Relaxed surfaces of MoTa7 (Im-3m)

Miller indices refer to the conventional cell with roughly a = 6.6 Å. A slab's termination, or an adsorbate's site, needn't be the most stable one. Unless it was free, the lattice is the bulk crystal's, which may come from another functional.

A (110) slab (3 Mo and 21 Ta atoms), relaxed in r2SCAN with the first 8 atoms held:
24
Lattice="5.6827 0 0 -1.8942 5.3577 0 0 0 26.4998" pbc="T T F"
Ta 0.947 1.339 12.09
Ta 3.788 1.339 12.09
Ta 0 4.018 12.09
Ta 2.841 4.018 12.09
Ta 0 0 14.41
Ta 2.841 0 14.41
Ta -0.947 2.679 14.41
Mo 1.894 2.679 14.41
Ta 3.754 1.364 7.513
Ta 0.035 3.994 7.513
Ta 0.903 1.278 7.573
Ta 2.885 4.08 7.573
Mo 0 0 9.782
Ta 2.841 0 9.765
Ta -0.947 2.679 9.765
Ta 1.894 2.679 9.777
Ta 0.949 1.342 16.719
Ta 3.783 1.343 16.742
Ta 0.005 4.015 16.742
Ta 2.839 4.015 16.719
Mo 0 0 18.896
Ta 2.841 0 18.986
Ta -0.947 2.679 18.986
Ta 1.894 2.679 18.969

A (310) slab (5 Mo and 35 Ta atoms), relaxed in r2SCAN with the first 16 atoms held:
40
Lattice="6.5618 0 0 -3.2809 10.3752 0 0 0 24.2376" pbc="T T F"
Mo 0 4.15 10.563
Ta 3.281 4.15 10.563
Ta -1.64 9.338 10.563
Ta 1.64 9.338 10.563
Ta 1.64 2.075 11.6
Ta 4.921 2.075 11.6
Ta 0 7.263 11.6
Ta 3.281 7.263 11.6
Ta 0 0 12.638
Mo 3.281 0 12.638
Ta -1.64 5.188 12.638
Ta 1.64 5.188 12.638
Ta 0 3.113 13.675
Ta 3.281 3.113 13.675
Ta -1.64 8.3 13.675
Ta 1.64 8.3 13.675
Ta 0 5.286 7.593
Ta -1.71 10.302 7.65
Ta 1.71 10.302 7.65
Ta 3.281 5.204 7.676
Ta 1.581 3.199 8.505
Ta 4.981 3.199 8.505
Ta 0 8.313 8.458
Mo 3.281 8.385 8.52
Ta 0 1.035 9.526
Ta 3.281 1.007 9.457
Ta -1.632 6.21 9.529
Ta 1.632 6.21 9.529
Ta 1.642 1.024 14.702
Ta 4.92 1.024 14.702
Ta 0 6.212 14.717
Mo 3.281 6.215 14.706
Ta 1.646 4.035 15.786
Ta 4.916 4.035 15.786
Ta 0 9.213 15.8
Ta 3.281 9.282 15.808
Mo 0 2.048 16.495
Ta -1.731 7.119 16.547
Ta 1.731 7.119 16.547
Ta 3.281 1.927 16.588

A (431) slab (8 Mo and 56 Ta atoms), relaxed in r2SCAN with the first 24 atoms held:
64
Lattice="5.6827 0 0 1.8942 19.3175 0 0 0 24.5516" pbc="T T F"
Ta 1.894 4.829 10.667
Ta 4.736 4.829 10.667
Ta 2.841 14.488 10.667
Ta 5.683 14.488 10.667
Ta 2.841 2.229 11.311
Mo 5.683 2.229 11.311
Ta 3.788 11.888 11.311
Ta 6.63 11.888 11.311
Ta 1.894 9.287 11.954
Ta 4.736 9.287 11.954
Ta 2.841 18.946 11.954
Ta 5.683 18.946 11.954
Ta 2.841 6.687 12.598
Ta 5.683 6.687 12.598
Mo 3.788 16.346 12.598
Ta 6.63 16.346 12.598
Ta 0.947 4.086 13.241
Ta 3.788 4.086 13.241
Ta 1.894 13.745 13.241
Ta 4.736 13.745 13.241
Ta 1.894 1.486 13.884
Ta 4.736 1.486 13.884
Ta 2.841 11.145 13.884
Mo 5.683 11.145 13.884
Ta 1.701 8.137 7.62
Ta 2.662 17.775 7.602
Ta 4.564 8.119 7.712
Mo 5.711 17.719 7.725
Ta 5.741 5.619 8.175
Ta 2.906 5.702 8.208
Ta 6.659 15.24 8.177
Ta 3.802 15.269 8.181
Ta 3.666 3.042 8.772
Mo 1.844 12.699 8.849
Ta 4.673 12.673 8.772
Ta 0.825 2.96 8.85
Ta 1.938 0.39 9.338
Ta 2.875 10.083 9.341
Ta 5.732 10.071 9.344
Ta 4.793 0.405 9.357
Ta 0.927 7.449 10.069
Mo 3.774 7.449 10.073
Ta 1.894 17.086 10.068
Ta 4.743 17.1 10.055
Ta 0.951 8.514 14.488
Ta 3.789 8.511 14.505
Ta 1.896 18.203 14.501
Ta 4.73 18.185 14.478
Ta 2.837 15.612 15.099
Mo 1.858 5.897 15.162
Ta 4.681 5.895 15.223
Ta 5.635 15.605 15.267
Ta 6.629 12.852 15.703
Ta 2.916 3.277 15.789
Ta 5.754 3.29 15.779
Ta 3.807 13.01 15.783
Mo 3.778 0.721 16.33
Ta 4.745 10.428 16.301
Ta 0.938 0.712 16.395
Ta 1.888 10.241 16.413
Ta 2.843 7.629 16.877
Ta 5.721 7.916 16.927
Ta 3.805 17.468 16.903
Ta 6.605 17.717 16.953

A (321) slab (6 Mo and 42 Ta atoms), relaxed in r2SCAN with the first 16 atoms held:
48
Lattice="5.6827 0 0 -1.8942 14.1752 0 0 0 24.5455" pbc="T T F"
Ta 1.894 5.569 10.957
Ta 4.736 5.569 10.957
Ta 0.947 12.656 10.957
Ta 3.788 12.656 10.957
Mo 0 3.038 11.834
Ta 2.841 3.038 11.834
Ta -0.947 10.125 11.834
Ta 1.894 10.125 11.834
Ta 0.947 0.506 12.711
Ta 3.788 0.506 12.711
Ta 0 7.594 12.711
Ta 2.841 7.594 12.711
Ta 0.947 5.063 13.588
Ta 3.788 5.063 13.588
Mo 0 12.15 13.588
Ta 2.841 12.15 13.588
Ta 2.865 1.255 7.623
Ta 1.659 8.6 7.632
Ta -0.018 1.545 7.655
Ta 4.526 8.553 7.731
Ta -0.98 13.199 8.338
Ta 0.006 6.1 8.353
Ta 2.859 6.204 8.411
Mo 1.861 13.188 8.406
Ta 3.839 3.52 9.111
Ta 2.861 10.693 9.144
Ta 0.032 10.658 9.16
Ta 0.953 3.539 9.285
Ta 1.889 1.002 10.111
Ta 4.739 1.029 10.13
Ta 0.912 8.107 10.124
Mo 3.761 8.109 10.135
Ta 1.909 2.541 14.416
Ta 4.745 2.534 14.431
Ta 0.96 9.614 14.422
Ta 3.796 9.598 14.43
Mo 1.863 7.055 15.325
Ta 4.696 7.062 15.39
Ta 0.909 14.154 15.354
Ta 3.758 14.156 15.383
Ta -0.878 11.648 16.1
Ta 0.055 4.524 16.182
Ta 2.888 4.528 16.192
Ta 1.95 11.52 16.225
Mo 3.798 2.098 16.803
Ta 1.139 2.072 16.922
Ta 2.876 8.952 16.867
Ta 0.085 9.228 16.918

A (431) slab (8 Mo and 56 Ta atoms), relaxed in r2SCAN with the first 28 atoms held:
64
Lattice="5.6827 0 0 1.8942 19.3175 0 0 0 25.195" pbc="T T F"
Ta 2.841 6.687 10.667
Ta 5.683 6.687 10.667
Mo 3.788 16.346 10.667
Ta 6.63 16.346 10.667
Ta 0.947 4.086 11.311
Ta 3.788 4.086 11.311
Ta 1.894 13.745 11.311
Ta 4.736 13.745 11.311
Ta 1.894 1.486 11.954
Ta 4.736 1.486 11.954
Ta 2.841 11.145 11.954
Mo 5.683 11.145 11.954
Ta 0.947 8.544 12.598
Ta 3.788 8.544 12.598
Ta 1.894 18.203 12.598
Ta 4.736 18.203 12.598
Mo 1.894 5.944 13.241
Ta 4.736 5.944 13.241
Ta 2.841 15.603 13.241
Ta 5.683 15.603 13.241
Ta 2.841 3.343 13.884
Ta 5.683 3.343 13.884
Ta 3.788 13.002 13.884
Ta 6.63 13.002 13.884
Ta 0.947 0.743 14.528
Mo 3.788 0.743 14.528
Ta 1.894 10.402 14.528
Ta 4.736 10.402 14.528
Ta 1.851 0.248 7.625
Ta 4.72 0.536 7.677
Ta 1.889 17.227 8.138
Ta 0.781 7.382 8.227
Ta 4.717 17.062 8.245
Mo 3.793 7.333 8.355
Ta 1.845 4.869 8.763
Ta 4.698 4.85 8.752
Ta 5.707 14.488 8.815
Ta 2.884 14.614 8.864
Ta 2.885 2.269 9.33
Mo 5.711 2.271 9.397
Ta 3.687 11.956 9.404
Ta 6.527 11.873 9.488
Ta 1.928 9.304 9.978
Ta 4.784 9.316 10.002
Ta 5.68 18.976 10.048
Ta 2.836 18.966 10.063
Ta 2.834 7.781 15.125
Ta 5.683 7.802 15.151
Ta 3.739 17.43 15.22
Ta 6.597 17.409 15.218
Ta 0.943 5.209 15.74
Mo 1.93 14.787 15.72
Ta 4.781 14.822 15.786
Ta 3.74 5.21 15.914
Ta 4.698 2.477 16.381
Ta 1.863 2.584 16.449
Ta 2.837 12.222 16.379
Ta 5.684 12.234 16.362
Ta 2.989 0.076 16.865
Ta 0.179 0.02 16.958
Ta 6.627 9.637 17.034
Mo 3.782 9.65 16.969
Ta 1.902 7.054 17.546
Ta 4.697 7.333 17.6

A (211) slab (4 Mo and 28 Ta atoms), relaxed in r2SCAN with the first 16 atoms held:
32
Lattice="5.6827 0 0 0 9.2798 0 0 0 24.276" pbc="T T F"
Ta 0 0 10.129
Ta 2.841 0 10.129
Mo 0 4.64 10.129
Ta 2.841 4.64 10.129
Ta 0.947 2.32 11.468
Ta 3.788 2.32 11.468
Ta 0.947 6.96 11.468
Ta 3.788 6.96 11.468
Mo 1.894 0 12.808
Ta 4.736 0 12.808
Ta 1.894 4.64 12.808
Ta 4.736 4.64 12.808
Ta 0 2.32 14.147
Ta 2.841 2.32 14.147
Ta 0 6.96 14.147
Ta 2.841 6.96 14.147
Ta 0.719 0 7.576
Ta 3.545 4.64 7.58
Mo 3.74 0 7.722
Ta 0.726 4.64 7.683
Ta 1.946 2.321 8.735
Ta 1.946 6.959 8.735
Ta 4.786 2.348 8.756
Ta 4.786 6.932 8.756
Ta 0.927 0 15.407
Mo 3.751 4.64 15.431
Ta 0.908 4.64 15.544
Ta 3.724 0 15.609
Ta 2.006 2.179 16.685
Ta 4.8 2.538 16.66
Ta 4.8 6.742 16.66
Ta 2.006 7.101 16.685
